Relaxed structures from a DFT study of Mg substituting for Si at the Σ11 (113)[1-10] symmetric tilt grain boundary in fluorite CoSi2

They can include metastable forms and reference structures, such as a clean host or a free molecule. Learned potentials proposed many of the starting structures, and made any amorphous part.

A periodic cell (Co32MgSi63), relaxed in r2SCAN:
96
Lattice="10.6311 0 0 0 10.6311 0 0 0 10.6311" pbc="T T T"
Si 1.326 1.326 1.327
Si 3.949 1.331 1.33
Mg 6.641 1.33 1.328
Si 9.333 1.331 1.326
Si 1.324 3.995 1.329
Si 3.975 3.99 1.318
Si 6.64 4.024 1.329
Si 9.305 3.99 1.336
Si 1.325 6.641 1.325
Si 3.976 6.647 1.33
Si 6.64 6.641 1.325
Si 9.305 6.646 1.33
Si 1.325 9.298 1.329
Si 3.977 9.292 1.336
Si 6.641 9.27 1.329
Si 9.306 9.292 1.316
Co 0.008 2.666 2.666
Co 5.246 2.722 2.721
Co 2.647 5.32 2.657
Co 7.978 5.328 2.665
Co 0.001 7.969 2.657
Co 5.303 7.959 2.666
Co 2.642 10.621 2.666
Co 8.034 10.566 2.72
Si 1.325 1.331 3.993
Si 3.976 1.316 3.992
Si 6.638 1.331 4.021
Si 9.306 1.334 3.991
Si 1.325 3.989 3.99
Si 3.952 4.02 4.016
Si 6.649 3.99 3.991
Si 9.301 3.992 3.99
Si 1.324 6.647 3.988
Si 3.977 6.641 3.989
Si 6.641 6.647 3.994
Si 9.305 6.64 3.99
Si 1.326 9.293 3.99
Si 3.98 9.302 3.99
Si 6.632 9.291 3.991
Si 9.329 9.276 4.018
Co 2.649 2.658 5.319
Co 7.979 2.666 5.327
Co -0.001 5.318 5.317
Co 5.31 5.32 5.319
Co 2.651 7.969 5.318
Co 7.971 7.969 5.319
Co 0.002 10.63 5.32
Co 5.302 10.621 5.328
Si 1.326 1.326 6.643
Si 3.977 1.332 6.644
Si 6.642 1.325 6.642
Si 9.304 1.331 6.644
Si 1.325 3.99 6.644
Si 3.977 3.989 6.641
Si 6.64 3.995 6.644
Si 9.305 3.989 6.642
Si 1.325 6.641 6.642
Si 3.982 6.646 6.645
Si 6.641 6.64 6.641
Si 9.299 6.647 6.644
Si 1.326 9.303 6.645
Si 3.978 9.293 6.642
Si 6.64 9.298 6.644
Si 9.305 9.293 6.642
Co 0.001 2.658 7.967
Co 5.303 2.667 7.958
Co 2.651 5.318 7.969
Co 7.97 5.32 7.966
Co 0 7.969 7.969
Co 5.311 7.967 7.968
Co 2.651 10.629 7.967
Co 7.979 10.62 7.959
Si 1.325 1.331 9.295
Si 3.977 1.335 9.293
Si 6.642 1.331 9.266
Si 9.306 1.315 9.292
Si 1.325 3.989 9.293
Si 3.98 3.992 9.299
Si 6.632 3.99 9.292
Si 9.328 4.02 9.271
Si 1.326 6.646 9.302
Si 3.977 6.641 9.294
Si 6.64 6.646 9.296
Si 9.305 6.641 9.293
Si 1.326 9.293 9.294
Si 3.954 9.274 9.271
Si 6.65 9.291 9.292
Si 9.302 9.301 9.299
Co 2.64 2.667 10.621
Co 8.034 2.721 10.564
Co 0 5.319 10.628
Co 5.302 5.327 10.62
Co 2.651 7.969 10.629
Co 7.979 7.959 10.62
Co 0.011 10.621 10.62
Co 5.25 10.568 10.566

A periodic cell (Co60MgSi119), relaxed in r2SCAN with the first 26 atoms held:
180
Lattice="9.3966 6.233 0 -5.638 6.233 0 0 0 24.167" pbc="T T T"
Si -1.751 3.025 0.036
Si 1.753 2.995 0.038
Si 3.632 9.229 0.038
Si 0.128 9.258 0.036
Si -3.774 4.719 1.103
Si 3.744 4.719 1.103
Si 0.012 4.784 1.135
Si 1.891 11.017 1.135
Si -1.89 6.442 1.382
Si 5.627 6.442 1.382
Si 0.009 0.153 1.489
Si 1.889 6.386 1.489
Si 1.903 6.186 22.574
Si 3.783 12.419 22.574
Si -1.891 6.326 22.694
Si 5.626 6.326 22.694
Co -0.003 2.228 22.853
Co 1.876 8.461 22.853
Si -3.765 4.527 23.04
Si 3.752 4.527 23.04
Si -0.001 4.692 23.037
Si 1.878 10.925 23.037
Co -3.831 6.83 24.094
Co 3.687 6.83 24.094
Co 0.06 6.886 24.142
Co 7.578 6.886 24.142
Co -1.873 4.11 2.028
Co 5.645 4.111 2.03
Co 1.87 4.047 2.053
Co 3.749 10.279 2.052
Si 1.884 1.769 2.284
Si -0.001 8.035 2.282
Si 3.762 8.001 2.284
Si 7.517 8.034 2.283
Si -0.012 3.495 3.285
Si 3.769 3.494 3.271
Si 1.867 9.729 3.286
Si 5.649 9.725 3.269
Co -1.873 7.448 3.447
Co 5.643 7.446 3.446
Co -0.001 1.219 3.477
Co 1.876 7.453 3.478
Si -1.876 5.208 4.044
Si 1.877 5.201 4.04
Si 5.641 5.206 4.049
Si 3.76 11.433 4.04
Si -3.751 6.888 4.717
Si -0.005 6.902 4.742
Si 3.764 6.887 4.715
Si 7.513 6.899 4.737
Co -3.753 4.637 5.238
Co 3.758 4.639 5.242
Co -0.003 4.647 5.25
Co 1.881 10.879 5.251
Si 0 2.34 5.544
Si -1.871 8.566 5.538
Si 1.874 8.573 5.547
Si 5.645 8.564 5.537
Si -1.88 4.076 6.431
Si 1.877 4.07 6.416
Si 5.636 4.076 6.428
Si 3.764 10.295 6.41
Co 1.886 1.761 6.715
Co 3.758 7.988 6.713
Co -0.001 8.014 6.76
Co 7.519 8.011 6.751
Si 3.745 5.748 7.236
Si -3.754 5.752 7.226
Si 0.003 5.759 7.236
Si 7.53 5.753 7.241
Si 0.007 1.206 7.933
Si 1.884 7.447 7.947
Si 5.636 7.443 7.941
Si -1.882 7.45 7.955
Co -1.88 5.214 8.489
Co 1.867 5.195 8.487
Co 5.633 5.209 8.475
Co 3.782 11.418 8.475
Si -1.881 2.917 8.725
Si 1.895 2.881 8.656
Si 3.769 9.105 8.657
Si -0.011 9.161 8.733
Si 1.824 10.894 9.648
Si -3.664 4.616 9.687
Si -0.082 4.649 9.673
Si 3.824 4.634 9.674
Co 0.036 2.368 9.959
Co 5.622 8.539 9.99
Co -1.901 8.553 10.012
Co 1.9 8.618 9.976
Si 0.018 0.09 10.422
Si 1.827 6.331 10.449
Si -1.867 6.189 10.592
Si 5.654 6.178 10.567
Co 1.859 4.007 10.736
Co 3.786 10.236 10.733
Si 1.879 1.59 10.946
Si 3.753 7.814 10.926
Si 7.538 7.959 10.927
Si 0.012 8.004 10.964
Co 7.731 5.706 11.843
Co 3.536 5.663 11.901
Co -3.819 5.621 12.024
Co 0.055 5.646 11.994
Si 0.086 3.255 12.103
Si 3.612 3.281 12.13
Si 2.032 9.531 12.134
Si 5.534 9.468 12.104
Si 1.855 1.468 13.214
Si 3.755 7.723 13.22
Si 0.017 7.752 13.191
Si 7.523 7.793 13.178
Mg 5.657 5.898 13.331
Si -1.871 6.046 13.441
Si 1.883 6.093 13.567
Si 3.717 12.338 13.562
Co 0.009 2.218 14.136
Co -1.895 8.352 14.115
Co 5.633 8.484 14.128
Co 1.892 8.413 14.151
Si -3.761 4.51 14.346
Si -0.004 4.494 14.362
Si 3.753 4.401 14.477
Si 1.882 10.651 14.513
Si -1.887 2.77 15.363
Si 1.885 2.753 15.378
Si -0.013 8.955 15.381
Si 3.772 8.997 15.386
Co -1.882 5.055 15.529
Co 1.869 5.03 15.578
Co 3.774 11.287 15.579
Co 5.629 4.971 15.671
Si -0.001 1.067 16.131
Si 1.88 7.278 16.144
Si 5.635 7.268 16.092
Si -1.883 7.285 16.15
Si -3.747 5.592 16.837
Si -0.011 5.589 16.813
Si 7.515 5.609 16.843
Si 3.757 5.587 16.864
Co 3.759 7.846 17.347
Co 7.515 7.857 17.333
Co 1.879 1.614 17.351
Co -0.003 7.827 17.357
Si -1.887 3.929 17.629
Si 3.767 10.155 17.647
Si 1.881 3.917 17.651
Si 5.629 3.892 17.689
Si -0.004 2.188 18.518
Si -1.88 8.413 18.537
Si 1.881 8.418 18.523
Si 5.64 8.413 18.52
Co -0.007 4.496 18.816
Co 1.888 10.725 18.832
Co -3.753 4.481 18.855
Co 3.749 4.475 18.878
Si -3.767 6.737 19.34
Si 3.752 6.736 19.339
Si 7.523 6.741 19.33
Si 0.006 6.735 19.351
Si -1.875 5.05 20.045
Si 1.866 5.051 20.046
Si 5.645 5.052 20.047
Si 3.76 11.286 20.043
Co -0.001 1.068 20.592
Co -1.879 7.287 20.597
Co 1.879 7.299 20.596
Co 5.641 7.29 20.591
Si 3.761 3.34 20.839
Si -0.009 3.383 20.764
Si 1.874 9.613 20.77
Si 5.644 9.578 20.826
Si 1.949 1.622 21.769
Si -0.08 7.877 21.788
Si 3.832 7.856 21.767
Si 7.437 7.878 21.785
Co 1.848 3.907 22.086
Co -1.854 3.959 22.098
Co 5.662 3.958 22.1
Co 3.731 10.141 22.085

A periodic cell (Co60MgSi119), relaxed in r2SCAN with the first 26 atoms held:
180
Lattice="9.3966 6.233 0 -5.638 6.233 0 0 0 24.167" pbc="T T T"
Si -1.751 3.025 0.036
Si 1.753 2.995 0.038
Si 3.632 9.229 0.038
Si 0.128 9.258 0.036
Si -3.774 4.719 1.103
Si 3.744 4.719 1.103
Si 0.012 4.784 1.135
Si 1.891 11.017 1.135
Si -1.89 6.442 1.382
Si 5.627 6.442 1.382
Si 0.009 0.153 1.489
Si 1.889 6.386 1.489
Si 1.903 6.186 22.574
Si 3.783 12.419 22.574
Si -1.891 6.326 22.694
Si 5.626 6.326 22.694
Co -0.003 2.228 22.853
Co 1.876 8.461 22.853
Si -3.765 4.527 23.04
Si 3.752 4.527 23.04
Si -0.001 4.692 23.037
Si 1.878 10.925 23.037
Co -3.831 6.83 24.094
Co 3.687 6.83 24.094
Co 0.06 6.886 24.142
Co 7.578 6.886 24.142
Co -1.874 4.109 2.028
Co 5.645 4.111 2.031
Co 1.869 4.046 2.053
Co 3.749 10.278 2.052
Si 1.879 1.767 2.283
Si -0.001 8.034 2.283
Si 3.763 8 2.284
Si 7.514 8.032 2.28
Si -0.014 3.491 3.283
Si 3.768 3.493 3.271
Si 1.868 9.728 3.288
Si 5.647 9.724 3.272
Co -1.878 7.445 3.444
Co 5.643 7.443 3.448
Co -0.007 1.215 3.475
Co 1.879 7.449 3.474
Si -1.883 5.201 4.045
Si 1.877 5.195 4.043
Si 3.754 11.428 4.042
Si 5.64 5.202 4.053
Si -3.757 6.879 4.706
Si -0.005 6.892 4.726
Si 3.765 6.884 4.718
Si 7.51 6.894 4.741
Co -3.763 4.631 5.245
Co -0.008 4.638 5.249
Co 3.759 4.635 5.246
Co 1.879 10.875 5.26
Si -0.014 2.333 5.541
Si -1.877 8.561 5.53
Si 1.882 8.567 5.541
Si 5.645 8.557 5.541
Si -1.886 4.061 6.429
Si 1.875 4.058 6.415
Si 5.635 4.067 6.436
Si 3.757 10.297 6.428
Co 1.867 1.745 6.697
Co 0.007 8 6.732
Co 3.761 7.987 6.717
Co 7.516 7.999 6.761
Si -3.773 5.735 7.239
Si 0.01 5.745 7.234
Si 3.749 5.742 7.242
Si 7.523 5.744 7.255
Si 0.003 1.193 7.946
Si -1.884 7.408 7.874
Si 1.882 7.435 7.94
Si 5.629 7.432 7.951
Co -1.883 5.188 8.485
Co 1.875 5.189 8.482
Co 5.627 5.196 8.497
Co 3.758 11.415 8.515
Si -1.882 2.9 8.734
Si 1.88 2.855 8.652
Si -0.002 9.132 8.719
Si 3.763 9.097 8.666
Si -3.68 4.611 9.69
Si -0.078 4.617 9.659
Si 3.826 4.561 9.685
Si 1.794 10.871 9.688
Co -1.892 8.429 9.874
Co 0.023 2.328 9.992
Co 5.62 8.543 9.996
Co 1.904 8.587 9.981
Si -0.008 0.069 10.503
Si 1.875 6.298 10.482
Si -1.873 6.142 10.603
Si 5.632 6.172 10.596
Co 1.839 4.013 10.7
Co 3.756 10.246 10.764
Si 3.761 7.829 10.927
Si 0.005 7.882 10.919
Si 1.915 1.593 10.95
Si 7.518 7.95 10.953
Co -3.826 5.591 12.04
Co 0.081 5.625 12.003
Co 7.581 5.653 12.011
Co 3.671 5.783 12.003
Si 0.138 3.246 12.117
Mg 3.868 3.259 12.123
Si 1.992 9.494 12.117
Si 5.52 9.457 12.114
Si 1.897 1.463 13.232
Si 0.01 7.718 13.199
Si 3.747 7.746 13.224
Si 7.527 7.76 13.188
Si -1.861 6.003 13.408
Si 5.621 6.048 13.481
Si 1.896 6.087 13.564
Si 3.753 12.338 13.562
Co 0.013 2.199 14.138
Co 5.638 8.394 14.125
Co 1.885 8.452 14.139
Co -1.868 8.232 14.262
Si -3.761 4.464 14.362
Si 0.004 4.481 14.363
Si 1.868 10.731 14.368
Si 3.754 4.378 14.475
Si 1.886 2.744 15.393
Si -1.88 2.772 15.359
Si 0.01 8.98 15.386
Si 3.768 8.993 15.382
Co -1.883 5.064 15.523
Co 1.876 5.036 15.579
Co 5.64 5.041 15.564
Co 3.76 11.273 15.562
Si 0.002 1.06 16.137
Si 1.882 7.294 16.136
Si 5.638 7.287 16.138
Si -1.878 7.267 16.258
Si -3.761 5.586 16.835
Si 0.003 5.597 16.819
Si 3.765 5.593 16.84
Si 7.516 5.61 16.816
Co 3.764 7.847 17.348
Co 7.518 7.866 17.336
Co 1.869 1.609 17.379
Co 0.013 7.849 17.374
Si -1.885 3.935 17.633
Si 5.64 3.925 17.648
Si 3.764 10.156 17.641
Si 1.878 3.918 17.653
Si -0.01 2.195 18.53
Si 1.893 8.427 18.529
Si 5.641 8.417 18.53
Si -1.877 8.424 18.552
Co -0.005 4.503 18.82
Co 1.886 10.737 18.817
Co -3.757 4.483 18.853
Co 3.759 4.485 18.855
Si 3.753 6.741 19.341
Si 7.524 6.747 19.331
Si -3.771 6.736 19.359
Si 0.012 6.742 19.355
Si -1.876 5.053 20.049
Si 1.874 5.055 20.04
Si 5.647 5.055 20.041
Si 3.755 11.288 20.042
Co -0.005 1.07 20.598
Co -1.878 7.291 20.601
Co 1.884 7.303 20.599
Co 5.642 7.291 20.593
Si -0.011 3.387 20.766
Si 3.765 3.35 20.832
Si 1.874 9.621 20.764
Si 5.644 9.581 20.827
Si 1.95 1.624 21.771
Si -0.079 7.88 21.788
Si 3.834 7.857 21.771
Si 7.436 7.878 21.788
Co 1.85 3.909 22.082
Co -1.855 3.958 22.1
Co 5.663 3.961 22.096
Co 3.73 10.141 22.084

A periodic cell (Co60MgSi119), relaxed in r2SCAN with the first 26 atoms held:
180
Lattice="9.3966 6.233 0 -5.638 6.233 0 0 0 24.167" pbc="T T T"
Si -1.751 3.025 0.036
Si 1.753 2.995 0.038
Si 3.632 9.229 0.038
Si 0.128 9.258 0.036
Si -3.774 4.719 1.103
Si 3.744 4.719 1.103
Si 0.012 4.784 1.135
Si 1.891 11.017 1.135
Si -1.89 6.442 1.382
Si 5.627 6.442 1.382
Si 0.009 0.153 1.489
Si 1.889 6.386 1.489
Si 1.903 6.186 22.574
Si 3.783 12.419 22.574
Si -1.891 6.326 22.694
Si 5.626 6.326 22.694
Co -0.003 2.228 22.853
Co 1.876 8.461 22.853
Si -3.765 4.527 23.04
Si 3.752 4.527 23.04
Si -0.001 4.692 23.037
Si 1.878 10.925 23.037
Co -3.831 6.83 24.094
Co 3.687 6.83 24.094
Co 0.06 6.886 24.142
Co 7.578 6.886 24.142
Co -1.873 4.111 2.03
Co 5.644 4.112 2.03
Co 1.87 4.047 2.053
Co 3.748 10.279 2.051
Si 1.881 1.769 2.286
Si -0.002 8.035 2.283
Si 3.761 8.002 2.286
Si 7.515 8.035 2.282
Si -0.013 3.497 3.286
Si 3.768 3.495 3.272
Si 1.867 9.727 3.284
Si 5.646 9.725 3.268
Co -1.876 7.449 3.448
Co 5.642 7.448 3.448
Co -0.005 1.221 3.478
Co 1.875 7.452 3.479
Si -1.88 5.209 4.046
Si 1.877 5.201 4.042
Si 5.639 5.207 4.048
Si 3.754 11.435 4.036
Si -3.755 6.891 4.719
Si -0.008 6.903 4.741
Si 3.763 6.889 4.718
Si 7.51 6.902 4.741
Co -3.765 4.638 5.234
Co 3.757 4.64 5.244
Co 1.88 10.879 5.248
Co -0.002 4.648 5.252
Si -0.007 2.342 5.545
Si -1.879 8.566 5.54
Si 1.871 8.574 5.547
Si 5.641 8.566 5.541
Si -1.888 4.074 6.418
Si 1.877 4.073 6.422
Si 5.637 4.072 6.422
Si 3.757 10.301 6.42
Co 1.871 1.765 6.717
Co 3.753 7.992 6.719
Co -0.005 8.013 6.758
Co 7.518 8.015 6.759
Si 3.75 5.749 7.241
Si -3.783 5.756 7.221
Si 0.004 5.757 7.241
Si 7.535 5.759 7.231
Si 1.878 7.441 7.946
Si 5.63 7.448 7.944
Si -1.892 7.455 7.946
Si 0.002 1.216 7.952
Co -1.903 5.217 8.45
Co 1.875 5.187 8.5
Co 5.652 5.211 8.46
Co 3.756 11.43 8.498
Si -1.878 2.933 8.727
Si 1.869 2.891 8.667
Si 3.761 9.109 8.665
Si -0.013 9.158 8.73
Si -0.094 4.65 9.648
Si -3.689 4.628 9.672
Si 3.848 4.641 9.672
Si 1.811 10.872 9.661
Co 0.034 2.371 9.995
Co -1.936 8.58 9.985
Co 1.898 8.586 9.989
Co 5.625 8.563 9.986
Si -0.018 0.083 10.481
Si -1.931 6.219 10.514
Si 5.701 6.207 10.533
Si 1.831 6.322 10.463
Co 3.756 10.248 10.75
Co 1.88 4.076 10.813
Si 3.772 7.799 10.926
Si -0.029 7.976 10.933
Si 7.526 7.981 10.949
Si 1.872 1.606 10.966
Co -0.118 5.686 11.815
Co 3.911 5.617 11.906
Co -3.852 5.606 12.049
Co 7.617 5.666 11.989
Si 0.083 3.321 12.138
Si 3.703 3.273 12.125
Si 1.988 9.495 12.109
Si 5.494 9.456 12.115
Si 1.876 1.468 13.224
Si 3.755 7.71 13.216
Si 0.012 7.766 13.18
Si 7.53 7.758 13.18
Mg 1.862 5.884 13.348
Si -1.855 6.031 13.457
Si 5.652 6.044 13.468
Si 3.753 12.332 13.565
Co 0.004 2.177 14.145
Co -1.883 8.361 14.128
Co 5.642 8.386 14.117
Co 1.888 8.496 14.131
Si 1.883 10.747 14.348
Si -3.758 4.459 14.36
Si -0.019 4.414 14.518
Si 3.782 4.408 14.471
Si 1.893 2.722 15.394
Si -1.892 2.751 15.368
Si 0 8.982 15.362
Si 3.772 8.983 15.374
Co -1.907 5.035 15.559
Co 5.662 5.041 15.555
Co 3.763 11.264 15.564
Co 1.887 4.97 15.67
Si 0.002 1.046 16.143
Si -1.881 7.274 16.149
Si 1.883 7.268 16.09
Si 5.64 7.282 16.138
Si -3.762 5.575 16.842
Si -0.007 5.601 16.834
Si 7.524 5.6 16.819
Si 3.773 5.584 16.85
Co 3.764 7.838 17.345
Co 0 7.85 17.339
Co 7.519 7.85 17.343
Co 1.88 1.587 17.367
Si -1.889 3.922 17.647
Si 5.639 3.921 17.642
Si 3.766 10.143 17.64
Si 1.888 3.887 17.684
Si -0.001 2.185 18.525
Si -1.873 8.411 18.533
Si 1.883 8.415 18.508
Si 5.64 8.411 18.529
Co -0.005 4.493 18.828
Co 1.886 10.727 18.815
Co -3.761 4.474 18.862
Co 3.77 4.474 18.869
Si 0.009 6.739 19.334
Si 3.752 6.734 19.337
Si 7.525 6.738 19.336
Si -3.765 6.727 19.355
Si -1.877 5.049 20.047
Si 5.652 5.049 20.044
Si 1.877 5.05 20.042
Si 3.754 11.281 20.042
Co -0.001 1.065 20.596
Co -1.875 7.287 20.596
Co 1.88 7.301 20.592
Co 5.641 7.287 20.592
Si 3.768 3.341 20.835
Si -0.009 3.38 20.769
Si 1.874 9.614 20.761
Si 5.643 9.574 20.832
Si 1.953 1.622 21.771
Si -0.078 7.878 21.786
Si 3.831 7.855 21.767
Si 7.437 7.877 21.787
Co 1.851 3.907 22.084
Co -1.855 3.958 22.1
Co 5.664 3.96 22.099
Co 3.729 10.14 22.084

A periodic cell (Co60MgSi119), relaxed in r2SCAN with the first 26 atoms held:
180
Lattice="9.3966 6.233 0 -5.638 6.233 0 0 0 24.167" pbc="T T T"
Si -1.751 3.025 0.036
Si 1.753 2.995 0.038
Si 3.632 9.229 0.038
Si 0.128 9.258 0.036
Si -3.774 4.719 1.103
Si 3.744 4.719 1.103
Si 0.012 4.784 1.135
Si 1.891 11.017 1.135
Si -1.89 6.442 1.382
Si 5.627 6.442 1.382
Si 0.009 0.153 1.489
Si 1.889 6.386 1.489
Si 1.903 6.186 22.574
Si 3.783 12.419 22.574
Si -1.891 6.326 22.694
Si 5.626 6.326 22.694
Co -0.003 2.228 22.853
Co 1.876 8.461 22.853
Si -3.765 4.527 23.04
Si 3.752 4.527 23.04
Si -0.001 4.692 23.037
Si 1.878 10.925 23.037
Co -3.831 6.83 24.094
Co 3.687 6.83 24.094
Co 0.06 6.886 24.142
Co 7.578 6.886 24.142
Co -1.874 4.109 2.029
Co 5.645 4.111 2.031
Co 1.87 4.047 2.052
Co 3.75 10.278 2.051
Si 1.883 1.768 2.285
Si 0.001 8.033 2.284
Si 3.764 8 2.286
Si 7.515 8.033 2.283
Si -0.013 3.493 3.283
Si 3.768 3.496 3.274
Si 1.87 9.722 3.281
Si 5.649 9.726 3.275
Co -1.875 7.448 3.447
Co -0.002 1.219 3.478
Co 1.881 7.447 3.477
Co 5.643 7.445 3.453
Si -1.881 5.207 4.044
Si 1.879 5.195 4.046
Si 3.767 11.432 4.038
Si 5.644 5.202 4.053
Si -3.752 6.89 4.72
Si -0.004 6.896 4.731
Si 3.766 6.884 4.728
Si 7.516 6.899 4.744
Co -3.755 4.639 5.247
Co -0.008 4.643 5.244
Co 3.76 4.636 5.249
Co 1.896 10.874 5.241
Si 0.003 2.341 5.546
Si -1.877 8.564 5.539
Si 1.882 8.569 5.546
Si 5.647 8.563 5.546
Si -1.882 4.076 6.438
Si 1.874 4.065 6.428
Si 5.647 4.069 6.424
Si 3.768 10.293 6.428
Co 1.88 1.759 6.722
Co 0 8.003 6.737
Co 3.761 7.99 6.725
Co 7.529 8.02 6.759
Si -3.764 5.745 7.243
Si -0.023 5.755 7.227
Si 7.581 5.764 7.214
Si 3.757 5.736 7.261
Si -1.885 7.435 7.925
Si 1.877 7.427 7.945
Si 0.014 1.206 7.956
Si 5.643 7.444 7.953
Co 5.763 5.22 8.426
Co -1.892 5.197 8.505
Co 1.773 5.189 8.474
Co 3.778 11.41 8.511
Si -1.888 2.905 8.742
Si 1.893 2.873 8.7
Si 0.02 9.123 8.728
Si 3.773 9.088 8.682
Si -3.676 4.61 9.719
Si -0.102 4.609 9.7
Si 1.822 10.818 9.684
Mg 3.881 4.618 9.75
Co -0.002 2.316 10.004
Co -1.903 8.373 10.006
Co 1.938 8.542 10.009
Co 5.616 8.549 10.025
Si -0.034 0.051 10.504
Si 1.827 6.251 10.505
Si 5.742 6.202 10.57
Si -1.876 6.123 10.654
Co 1.799 3.972 10.81
Co 3.765 10.246 10.776
Si 3.777 7.715 10.946
Si 0.016 7.932 10.949
Si 1.865 1.539 10.95
Si 7.514 7.956 10.977
Co 7.597 5.642 12.045
Si 0.097 3.239 12.144
Si 3.61 3.2 12.114
Co -3.84 5.598 12.088
Co 0.05 5.63 12.061
Si 2.007 9.471 12.125
Si 5.491 9.454 12.136
Co 3.685 5.605 12.207
Si 1.859 1.471 13.228
Si 3.744 7.716 13.229
Si 0.004 7.768 13.188
Si 7.526 7.755 13.208
Si -1.877 6.04 13.482
Si 5.642 6.043 13.498
Si 1.854 6.098 13.603
Si 3.742 12.328 13.596
Co -1.894 8.367 14.124
Co 1.88 8.438 14.149
Co 5.63 8.383 14.134
Co 0.003 2.194 14.16
Si 3.751 4.449 14.379
Si -3.762 4.455 14.381
Si -0.01 4.481 14.384
Si 1.869 10.718 14.377
Si -1.893 2.76 15.373
Si 1.887 2.756 15.385
Si -0.019 8.989 15.365
Si 3.763 8.986 15.387
Co -1.89 5.039 15.552
Co 1.871 5.029 15.593
Co 5.632 5.033 15.561
Co 3.756 11.261 15.584
Si -0.002 1.05 16.147
Si -1.885 7.281 16.147
Si 1.877 7.285 16.138
Si 5.631 7.277 16.145
Si -3.758 5.585 16.84
Si -0.014 5.6 16.818
Si 3.76 5.583 16.835
Si 7.508 5.598 16.819
Co -0.005 7.849 17.344
Co 7.512 7.848 17.345
Co 1.878 1.606 17.357
Co 3.757 7.838 17.355
Si -1.889 3.923 17.642
Si 5.63 3.921 17.643
Si 1.881 3.911 17.654
Si 3.761 10.145 17.651
Si -0.004 2.19 18.521
Si -1.879 8.417 18.532
Si 1.876 8.421 18.521
Si 5.637 8.415 18.533
Co -0.005 4.499 18.818
Co 1.877 10.73 18.819
Co -3.76 4.48 18.859
Co 3.758 4.481 18.859
Si -3.768 6.736 19.346
Si 0.005 6.742 19.338
Si 3.749 6.736 19.345
Si 7.522 6.741 19.338
Si -1.876 5.053 20.046
Si 1.872 5.052 20.04
Si 5.643 5.052 20.044
Si 3.752 11.285 20.042
Co -0.002 1.069 20.595
Co -1.878 7.29 20.594
Co 1.877 7.301 20.595
Co 5.64 7.289 20.595
Si 3.764 3.346 20.83
Si -0.009 3.385 20.764
Si 1.871 9.617 20.765
Si 5.643 9.578 20.83
Si 1.951 1.623 21.768
Si -0.081 7.878 21.786
Si 3.83 7.856 21.768
Si 7.437 7.878 21.787
Co 1.85 3.908 22.083
Co -1.855 3.959 22.098
Co 5.663 3.959 22.098
Co 3.729 10.141 22.084
